Relaxed structures from a DFT study of these cases:
- dicarbonyl(methylcyclopentadienyl)(nitrosyl)molybdenum adsorbed on a full inhibitor layer of acetic acid (bound by AcOH → C2H3O2* + ½ H2; 7.4 per nm²) on bare W(110)
- the reaction [C2H3O2]* + Mo(MeCp)(CO)2(NO) → [C2H3O2]Mo(MeCp)(CO)(NO)* + CO (Mo(MeCp)(CO)2(NO) = dicarbonyl(methylcyclopentadienyl)(nitrosyl)molybdenum) at a full inhibitor layer of acetic acid (bound by AcOH → C2H3O2* + ½ H2; 7.4 per nm²) on bare W(110)
- the reaction Mo(MeCp)(CO)2(NO) → Mo(MeCp)(CO)(NO)* + CO* (Mo(MeCp)(CO)2(NO) = dicarbonyl(methylcyclopentadienyl)(nitrosyl)molybdenum) at a full inhibitor layer of acetic acid (bound by AcOH → C2H3O2* + ½ H2; 7.4 per nm²) on bare W(110)
- the reaction Mo(MeCp)(CO)2(NO) → O* + C8H7MoNO2* (Mo(MeCp)(CO)2(NO) = dicarbonyl(methylcyclopentadienyl)(nitrosyl)molybdenum) at a full inhibitor layer of acetic acid (bound by AcOH → C2H3O2* + ½ H2; 7.4 per nm²) on bare W(110)
- dicarbonyl(methylcyclopentadienyl)(nitrosyl)molybdenum adsorbed on a full inhibitor layer of acetic acid (bound by AcOH → C2H3O2* + ½ H2; 7.4 per nm²), less one molecule per cell, on bare W(110)
- the reaction Mo(MeCp)(CO)2(NO) → O* + C8H7MoNO2* (Mo(MeCp)(CO)2(NO) = dicarbonyl(methylcyclopentadienyl)(nitrosyl)molybdenum) at a full inhibitor layer of acetic acid (bound by AcOH → C2H3O2* + ½ H2; 7.4 per nm²), less one molecule per cell, on bare W(110)
- the reaction [C2H3O2]* + Mo(MeCp)(CO)2(NO) → [C2H3O2]Mo(MeCp)(CO)(NO)* + CO (Mo(MeCp)(CO)2(NO) = dicarbonyl(methylcyclopentadienyl)(nitrosyl)molybdenum) at a full inhibitor layer of acetic acid (bound by AcOH → C2H3O2* + ½ H2; 7.4 per nm²), less one molecule per cell, on bare W(110)
- the reaction Mo(MeCp)(CO)2(NO) → Mo(MeCp)(CO)(NO)* + CO* (Mo(MeCp)(CO)2(NO) = dicarbonyl(methylcyclopentadienyl)(nitrosyl)molybdenum) at a full inhibitor layer of acetic acid (bound by AcOH → C2H3O2* + ½ H2; 7.4 per nm²), less one molecule per cell, on bare W(110)

They can include metastable forms and reference structures, such as a clean host or a free molecule. Learned potentials proposed many of the starting structures, and made any amorphous part.

A slab (C28H37MoNO23W84), relaxed in r2SCAN+rVV10 with the first 42 atoms held:
174
Lattice="12.9382 0 0 -5.9863 11.47 0 0 0 30" pbc="T T F"
W 3.862 0.273 6
W 11.586 0.819 6
W 6.373 1.365 6
W 1.159 1.912 6
W 8.883 2.458 6
W 3.669 3.004 6
W -1.545 3.55 6
W 6.179 4.096 6
W 0.965 4.643 6
W 8.69 5.189 6
W 3.476 5.735 6
W -1.738 6.281 6
W 5.986 6.827 6
W 0.772 7.374 6
W 8.497 7.92 6
W 3.283 8.466 6
W -1.931 9.012 6
W 5.793 9.558 6
W 0.579 10.104 6
W -4.635 10.651 6
W 3.09 11.197 6
W 0 0 8.235
W 7.724 0.546 8.235
W 2.51 1.092 8.235
W 10.235 1.639 8.235
W 5.021 2.185 8.235
W -0.193 2.731 8.235
W 7.531 3.277 8.235
W 2.317 3.823 8.235
W 10.042 4.37 8.235
W 4.828 4.916 8.235
W -0.386 5.462 8.235
W 7.338 6.008 8.235
W 2.124 6.554 8.235
W -3.09 7.101 8.235
W 4.635 7.647 8.235
W -0.579 8.193 8.235
W 7.145 8.739 8.235
W 1.931 9.285 8.235
W -3.283 9.832 8.235
W 4.441 10.378 8.235
W -0.772 10.924 8.235
W -1.915 9.017 10.438
W 3.089 11.191 10.445
W 3.86 0.282 10.474
W 11.599 0.815 10.463
W 6.368 1.364 10.484
W 1.17 1.917 10.482
W 8.889 2.453 10.453
W 3.666 2.998 10.476
W -1.549 3.55 10.458
W 6.176 4.089 10.463
W 0.968 4.638 10.468
W 8.683 5.193 10.456
W 3.477 5.73 10.468
W -1.738 6.283 10.46
W 5.975 6.821 10.459
W 0.772 7.373 10.476
W 8.495 7.917 10.466
W 3.277 8.461 10.459
W 5.791 9.558 10.462
W 0.576 10.115 10.466
W -4.624 10.669 10.468
W 10.228 1.64 12.645
W 7.532 3.277 12.642
W 7.125 8.704 12.603
W -3.263 9.859 12.637
W -0.013 0.053 12.675
W 7.741 0.53 12.669
W 5.021 2.191 12.701
W -0.189 2.742 12.676
W 2.295 3.848 12.698
W 10.041 4.351 12.667
W 4.805 4.931 12.684
W -0.421 5.481 12.654
W 7.347 5.986 12.664
W 2.105 6.561 12.672
W -3.1 7.076 12.659
W 4.661 7.635 12.683
W -0.599 8.213 12.67
W 1.958 9.269 12.664
W 4.445 10.347 12.66
W -0.759 10.914 12.713
W 2.539 1.082 12.801
C -4.368 9.334 14.19
O 7.568 0.344 14.738
O 10.242 1.86 14.713
O -0.031 2.94 14.733
O 7.393 3.22 14.695
O 10.026 4.074 14.738
O -0.492 5.71 14.721
O 7.547 6.121 14.739
O -3.294 6.853 14.723
O -0.684 7.929 14.74
O 1.968 9.033 14.73
O 4.62 10.471 14.692
O 6.623 11.439 14.723
O 2.479 0.966 14.808
O 5.319 2.432 14.777
O 2.01 3.83 14.771
O 4.868 5.206 14.752
O 2.113 6.813 14.757
O 4.757 7.429 14.755
O -0.485 10.978 14.771
O 7.67 8.922 14.898
C 6.343 2.925 15.335
C 10.132 2.96 15.33
C 8.584 6.539 15.341
C -0.682 6.806 15.326
C 2.081 7.935 15.347
C 5.6 10.987 15.315
C 0.597 11.298 15.346
C 0.95 3.451 15.353
C 4.86 6.32 15.359
C 2.626 0.739 16.059
H 3.46 2.698 16.324
O -3.816 11.191 16.626
C 10.116 2.914 16.822
C 6.379 3.199 16.807
C 0.817 3.602 16.833
C 4.972 6.31 16.847
C 8.546 6.681 16.824
C -0.921 6.76 16.8
C 2.195 7.987 16.836
C 5.501 11.041 16.793
C 0.718 11.053 16.813
C 3.388 1.753 16.853
H 4.394 1.357 16.99
H 7.051 4.037 16.979
H -0.116 4.121 17.046
H -1.669 5.997 17.01
H 9.274 2.3 17.149
H 5.897 5.813 17.129
H 7.59 7.097 17.129
H -1.273 7.729 17.143
H 3.054 8.606 17.1
H 0.031 10.262 17.109
H 1.747 10.801 17.06
H 4.521 11.427 17.071
H 12.286 0.174 17.212
H 11.026 2.434 17.186
H 5.39 3.416 17.198
H 10.03 3.911 17.246
H 1.658 4.152 17.249
H -3.603 7.347 17.161
H 5.59 10.026 17.186
H 6.792 2.344 17.345
H 0.752 2.619 17.305
H 4.152 5.726 17.269
H 8.668 5.703 17.299
H -0.007 6.485 17.328
H 2.312 6.993 17.255
H 4.976 7.316 17.254
H 1.31 8.46 17.259
H 6.437 0.484 17.365
H 2.932 1.861 17.84
N 7.625 9.489 18.607
O 6.795 8.634 18.713
H 4.998 0.164 18.832
H -1.412 8.969 18.807
Mo -4.015 10.7 18.766
C 0.69 0.62 19.178
C -1.943 9.697 19.399
C -1.699 11.099 19.44
O -0.047 1.412 19.623
H 3.89 2.298 20.049
C 3.456 0.227 20.405
C -2.968 9.43 20.354
H -3.388 8.461 20.58
C 3.462 1.661 20.824
H 2.456 2.019 21.046
C -3.34 10.658 20.97
H 4.066 1.789 21.726
H -4.057 10.785 21.767

A slab (C20H30O20W84), relaxed in r2SCAN+rVV10 with the first 42 atoms held:
154
Lattice="12.9382 0 0 -5.9863 11.47 0 0 0 25" pbc="T T F"
W 3.862 0.273 6
W 11.586 0.819 6
W 6.373 1.365 6
W 1.159 1.912 6
W 8.883 2.458 6
W 3.669 3.004 6
W -1.545 3.55 6
W 6.179 4.096 6
W 0.965 4.643 6
W 8.69 5.189 6
W 3.476 5.735 6
W -1.738 6.281 6
W 5.986 6.827 6
W 0.772 7.374 6
W 8.497 7.92 6
W 3.283 8.466 6
W -1.931 9.012 6
W 5.793 9.558 6
W 0.579 10.104 6
W -4.635 10.651 6
W 3.09 11.197 6
W 0 0 8.235
W 7.724 0.546 8.235
W 2.51 1.092 8.235
W 10.235 1.639 8.235
W 5.021 2.185 8.235
W -0.193 2.731 8.235
W 7.531 3.277 8.235
W 2.317 3.823 8.235
W 10.042 4.37 8.235
W 4.828 4.916 8.235
W -0.386 5.462 8.235
W 7.338 6.008 8.235
W 2.124 6.554 8.235
W -3.09 7.101 8.235
W 4.635 7.647 8.235
W -0.579 8.193 8.235
W 7.145 8.739 8.235
W 1.931 9.285 8.235
W -3.283 9.832 8.235
W 4.441 10.378 8.235
W -0.772 10.924 8.235
W 3.859 0.274 10.47
W 11.591 0.817 10.469
W 6.375 1.364 10.485
W 1.157 1.919 10.472
W 8.886 2.457 10.466
W 3.67 3.004 10.46
W -1.552 3.548 10.467
W 6.179 4.088 10.467
W 0.967 4.639 10.468
W 8.683 5.189 10.462
W 3.478 5.734 10.468
W -1.736 6.282 10.463
W 5.973 6.813 10.451
W 0.771 7.369 10.479
W 8.495 7.922 10.457
W 3.278 8.465 10.464
W -1.928 9.014 10.453
W 5.798 9.561 10.464
W 0.578 10.109 10.465
W -4.619 10.671 10.454
W 3.093 11.194 10.458
W 7.154 8.749 12.535
W 12.93 0.001 12.678
W 7.734 0.534 12.685
W 2.53 1.079 12.682
W 10.219 1.647 12.674
W 5.013 2.2 12.688
W -0.178 2.726 12.679
W 7.511 3.293 12.673
W 2.316 3.836 12.69
W 10.035 4.359 12.671
W 4.811 4.936 12.679
W -0.414 5.468 12.667
W 7.346 6.012 12.657
W 2.117 6.551 12.674
W -3.108 7.113 12.655
W 4.677 7.653 12.664
W -0.591 8.192 12.68
W 1.957 9.268 12.666
W -3.293 9.83 12.684
W 4.448 10.365 12.684
W -0.755 10.901 12.663
O 10.25 1.897 14.746
O 7.298 3.229 14.746
O 4.887 5.225 14.749
O -0.468 5.685 14.739
O -3.293 7.007 14.736
O 1.971 9.034 14.739
O -0.552 10.966 14.729
O 7.499 0.342 14.775
O 2.518 0.817 14.762
O 5.232 2.387 14.77
O 0.035 2.862 14.758
O 2.098 3.713 14.757
O 9.999 4.115 14.757
O 7.533 6.302 14.758
O 2.144 6.811 14.768
O 4.797 7.457 14.769
O -0.661 7.907 14.764
O -3.294 10.062 14.759
O 4.627 10.505 14.753
O 6.725 11.266 14.776
C 10.116 3.003 15.348
C 8.576 6.721 15.342
C -0.644 6.782 15.344
C 2.105 7.937 15.349
C 0.498 11.315 15.344
C 6.247 2.868 15.354
C 1.07 3.285 15.354
C 4.888 6.336 15.353
C 5.657 10.91 15.361
C -3.356 11.175 15.357
C 6.238 3.011 16.843
C 10.091 2.966 16.844
C 5.02 6.3 16.844
C -0.846 6.712 16.826
C 8.518 6.945 16.823
C 2.237 8 16.84
C 0.497 11.109 16.826
C 1.062 3.274 16.85
C 5.621 10.916 16.858
C -3.307 11.159 16.853
H -1.663 6.018 17.027
H 0.179 10.086 17.025
H 6.702 3.958 17.114
H 5.998 5.893 17.092
H 7.633 7.536 17.062
H 3.068 8.663 17.084
H 2.887 0.683 17.241
H 0.883 2.256 17.201
H 9.293 2.295 17.169
H 11.036 2.558 17.207
H 5.223 2.956 17.231
H 2.01 3.639 17.24
H 0.243 3.899 17.21
H -3.53 7.467 17.162
H -1.081 7.693 17.235
H 5.892 9.92 17.225
H -2.544 10.453 17.179
H -4.27 10.815 17.239
H 4.612 11.141 17.2
H 12.317 0.168 17.256
H 5.744 0.297 17.287
H 6.842 2.22 17.289
H 9.934 3.959 17.258
H 4.27 5.629 17.263
H 8.429 5.989 17.345
H 0.05 6.314 17.306
H 2.404 7.013 17.261
H 4.922 7.293 17.274
H 1.337 8.433 17.274
H 1.481 11.29 17.252

A slab (C28H37MoNO23W84), relaxed in r2SCAN+rVV10 with the first 42 atoms held:
174
Lattice="12.9382 0 0 -5.9863 11.47 0 0 0 30" pbc="T T F"
W 3.862 0.273 6
W 11.586 0.819 6
W 6.373 1.365 6
W 1.159 1.912 6
W 8.883 2.458 6
W 3.669 3.004 6
W -1.545 3.55 6
W 6.179 4.096 6
W 0.965 4.643 6
W 8.69 5.189 6
W 3.476 5.735 6
W -1.738 6.281 6
W 5.986 6.827 6
W 0.772 7.374 6
W 8.497 7.92 6
W 3.283 8.466 6
W -1.931 9.012 6
W 5.793 9.558 6
W 0.579 10.104 6
W -4.635 10.651 6
W 3.09 11.197 6
W 0 0 8.235
W 7.724 0.546 8.235
W 2.51 1.092 8.235
W 10.235 1.639 8.235
W 5.021 2.185 8.235
W -0.193 2.731 8.235
W 7.531 3.277 8.235
W 2.317 3.823 8.235
W 10.042 4.37 8.235
W 4.828 4.916 8.235
W -0.386 5.462 8.235
W 7.338 6.008 8.235
W 2.124 6.554 8.235
W -3.09 7.101 8.235
W 4.635 7.647 8.235
W -0.579 8.193 8.235
W 7.145 8.739 8.235
W 1.931 9.285 8.235
W -3.283 9.832 8.235
W 4.441 10.378 8.235
W -0.772 10.924 8.235
W 5.97 6.813 10.45
W -1.938 9.001 10.446
W 3.867 0.271 10.475
W 11.594 0.815 10.468
W 6.386 1.381 10.469
W 1.163 1.915 10.474
W 8.887 2.453 10.473
W 3.671 3.005 10.458
W -1.551 3.547 10.466
W 6.178 4.088 10.47
W 0.966 4.638 10.468
W 8.683 5.189 10.462
W 3.475 5.735 10.467
W -1.737 6.283 10.467
W 0.768 7.369 10.481
W 8.494 7.923 10.461
W 3.272 8.469 10.464
W 5.799 9.561 10.463
W 0.577 10.116 10.466
W -4.617 10.667 10.457
W 3.091 11.198 10.464
W 7.154 8.748 12.541
W -0.75 10.913 12.566
W 7.734 0.523 12.733
W 2.536 1.075 12.688
W 10.236 1.653 12.671
W 5.016 2.183 12.693
W -0.174 2.723 12.678
W 7.503 3.291 12.682
W 2.317 3.839 12.69
W 10.032 4.361 12.675
W 4.806 4.937 12.677
W -0.419 5.464 12.669
W 7.34 6.013 12.656
W 2.107 6.549 12.672
W -3.114 7.114 12.665
W 4.669 7.657 12.66
W -0.599 8.197 12.683
W 1.947 9.28 12.675
W -3.288 9.828 12.696
W 4.456 10.365 12.678
W 6.945 11.466 12.681
O 10.283 1.91 14.728
O 5.21 2.378 14.745
O 0.047 2.86 14.75
O 2.106 3.712 14.75
O 9.977 4.114 14.746
O 4.874 5.227 14.738
O -0.481 5.678 14.737
O 7.517 6.29 14.741
O -3.312 6.994 14.742
O 1.982 9.03 14.716
O 4.622 10.52 14.732
O 7.779 0.41 14.768
O 2.478 0.83 14.764
O 7.26 3.244 14.751
O 2.121 6.807 14.765
O 4.781 7.455 14.756
O -0.676 7.895 14.76
O -3.257 10.087 14.775
O 6.711 11.289 14.767
H -0.226 10.292 15.03
C 10.105 3.003 15.346
C 4.871 6.337 15.348
C 8.556 6.696 15.345
C -0.663 6.772 15.347
C 2.076 7.934 15.343
C 6.206 2.878 15.355
C 1.083 3.276 15.353
C 5.633 10.958 15.352
C -3.408 11.193 15.377
H 5.238 0.304 15.868
C -0.056 10.928 15.911
C 1.349 11.45 15.882
C 6.123 3.008 16.831
C 10.045 2.959 16.834
C 1.083 3.254 16.846
C 4.976 6.307 16.839
C -0.879 6.708 16.825
C 8.477 6.887 16.826
C 2.154 8.038 16.826
H -0.259 10.351 16.811
C 5.549 11.054 16.838
O 8.057 0.044 16.914
C -3.476 11.188 16.868
H -1.678 5.994 17.026
H 9.374 2.156 17.145
H 5.134 3.371 17.107
H 5.881 5.775 17.125
H 7.614 7.515 17.051
H 3.029 8.642 17.062
H 4.515 11.244 17.125
H 12.19 0.37 17.209
H 0.787 2.265 17.196
H 11.04 2.724 17.221
H 2.067 3.504 17.235
H 6.901 3.662 17.215
H 9.712 3.908 17.245
H 0.345 3.97 17.213
H -3.561 7.361 17.204
H -1.136 7.687 17.226
H 1.291 8.588 17.203
H -4.523 11.085 17.165
H 2.897 0.648 17.28
H 6.255 2.029 17.302
H 4.133 5.751 17.252
H 8.322 5.927 17.325
H 0.021 6.337 17.317
H 2.224 7.064 17.302
H 4.989 7.313 17.25
H 5.873 10.105 17.277
H -2.922 10.345 17.275
H 3.994 9.404 18.67
Mo 7.778 0.143 19.084
C 5.85 0.057 19.154
N 7.779 1.923 19.272
O -1.284 11.442 19.364
O 7.132 9.024 19.539
C 3.462 9.89 19.472
O 7.863 3.068 19.595
H 1.668 8.584 19.749
H 10.782 0.139 19.947
C 6.493 8.164 19.891
C 2.222 9.471 20.02
C 3.886 11.058 20.136
C 1.849 10.402 21.048
C 2.879 11.384 21.097
H -0.161 9.816 21.515
H 8.887 0.759 21.77
C 0.709 10.258 22.001
H 0.411 11.227 22.401
H 0.99 9.616 22.84

A slab (C27H37MoNO22W84), relaxed in r2SCAN+rVV10 with the first 42 atoms held:
172
Lattice="12.9382 0 0 -5.9863 11.47 0 0 0 30" pbc="T T F"
W 3.862 0.273 6
W 11.586 0.819 6
W 6.373 1.365 6
W 1.159 1.912 6
W 8.883 2.458 6
W 3.669 3.004 6
W -1.545 3.55 6
W 6.179 4.096 6
W 0.965 4.643 6
W 8.69 5.189 6
W 3.476 5.735 6
W -1.738 6.281 6
W 5.986 6.827 6
W 0.772 7.374 6
W 8.497 7.92 6
W 3.283 8.466 6
W -1.931 9.012 6
W 5.793 9.558 6
W 0.579 10.104 6
W -4.635 10.651 6
W 3.09 11.197 6
W 0 0 8.235
W 7.724 0.546 8.235
W 2.51 1.092 8.235
W 10.235 1.639 8.235
W 5.021 2.185 8.235
W -0.193 2.731 8.235
W 7.531 3.277 8.235
W 2.317 3.823 8.235
W 10.042 4.37 8.235
W 4.828 4.916 8.235
W -0.386 5.462 8.235
W 7.338 6.008 8.235
W 2.124 6.554 8.235
W -3.09 7.101 8.235
W 4.635 7.647 8.235
W -0.579 8.193 8.235
W 7.145 8.739 8.235
W 1.931 9.285 8.235
W -3.283 9.832 8.235
W 4.441 10.378 8.235
W -0.772 10.924 8.235
W -1.938 9.001 10.446
W 3.867 0.271 10.474
W 11.594 0.815 10.468
W 6.386 1.381 10.469
W 1.163 1.915 10.474
W 8.887 2.453 10.473
W 3.671 3.005 10.458
W -1.551 3.547 10.466
W 6.178 4.087 10.47
W 0.966 4.638 10.468
W 8.683 5.189 10.463
W 3.475 5.735 10.467
W -1.737 6.283 10.467
W 5.97 6.813 10.45
W 0.768 7.369 10.481
W 8.494 7.923 10.462
W 3.273 8.47 10.464
W 5.799 9.561 10.463
W 0.577 10.115 10.466
W -4.617 10.667 10.457
W 3.091 11.198 10.465
W 7.155 8.748 12.542
W -0.75 10.913 12.566
W 7.733 0.523 12.734
W 2.536 1.076 12.688
W 10.235 1.652 12.671
W 5.015 2.183 12.692
W -0.173 2.723 12.679
W 7.502 3.29 12.682
W 2.317 3.839 12.69
W 10.032 4.361 12.675
W 4.806 4.936 12.676
W -0.419 5.463 12.668
W 7.341 6.014 12.657
W 2.108 6.55 12.671
W -3.112 7.115 12.666
W 4.67 7.656 12.661
W -0.599 8.197 12.683
W 1.947 9.28 12.675
W -3.288 9.828 12.695
W 4.457 10.364 12.679
W 6.946 11.466 12.681
O 10.285 1.909 14.728
O 5.208 2.377 14.742
O 0.046 2.864 14.75
O 2.104 3.718 14.749
O 9.978 4.113 14.747
O 4.876 5.226 14.736
O -0.475 5.676 14.735
O 7.52 6.287 14.743
O -3.309 6.99 14.743
O 1.984 9.032 14.716
O 4.623 10.518 14.735
O 7.777 0.412 14.77
O 2.48 0.831 14.763
O 7.257 3.244 14.752
O 2.125 6.81 14.766
O 4.785 7.454 14.758
O -0.672 7.893 14.76
O -3.254 10.088 14.775
O 6.712 11.289 14.768
H -0.222 10.288 15.028
C 10.106 3.002 15.346
C 4.877 6.335 15.348
C 8.562 6.686 15.347
C -0.652 6.769 15.347
C 2.086 7.938 15.343
C 6.203 2.878 15.354
C 1.078 3.29 15.352
C 5.633 10.959 15.353
C -3.404 11.195 15.376
H 5.232 0.301 15.859
C -0.06 10.927 15.908
C 1.342 11.455 15.883
C 6.114 3.006 16.83
C 10.038 2.953 16.833
C 1.071 3.282 16.846
C 4.989 6.299 16.837
C -0.849 6.704 16.827
C 8.495 6.855 16.831
C 2.186 8.044 16.825
H -0.265 10.353 16.81
C 5.55 11.063 16.84
O 8.045 0.058 16.919
C -3.465 11.193 16.867
H -1.651 5.996 17.038
H 3.081 8.624 17.046
H 9.309 2.197 17.132
H 5.123 3.365 17.102
H 5.887 5.75 17.115
H 7.634 7.478 17.08
H 4.515 11.245 17.127
H 12.182 0.392 17.2
H 0.902 2.263 17.2
H 11.008 2.64 17.226
H 2.016 3.651 17.236
H 6.89 3.662 17.218
H 0.246 3.899 17.206
H -3.538 7.321 17.208
H -1.092 7.684 17.234
H 1.343 8.619 17.212
H -4.515 11.146 17.168
H 2.956 0.633 17.275
H 6.249 2.027 17.3
H 9.77 3.92 17.251
H 4.138 5.756 17.252
H 8.346 5.887 17.316
H 0.055 6.322 17.304
H 2.238 7.07 17.303
H 5.023 7.303 17.253
H 5.886 10.122 17.288
H -2.952 10.324 17.272
H 3.983 9.439 18.693
Mo 7.75 0.16 19.089
C 5.823 0.077 19.152
N 7.75 1.942 19.271
O -1.311 11.463 19.365
C 3.439 9.92 19.49
O 7.834 3.089 19.587
H 1.65 8.602 19.747
H 10.74 0.177 19.982
C 2.196 9.491 20.025
C 3.849 11.087 20.162
C 1.808 10.416 21.053
C 2.832 11.405 21.115
H -0.197 9.803 21.503
H 8.827 0.777 21.791
C 0.661 10.26 21.995
H 0.345 11.225 22.39
H 0.945 9.624 22.839
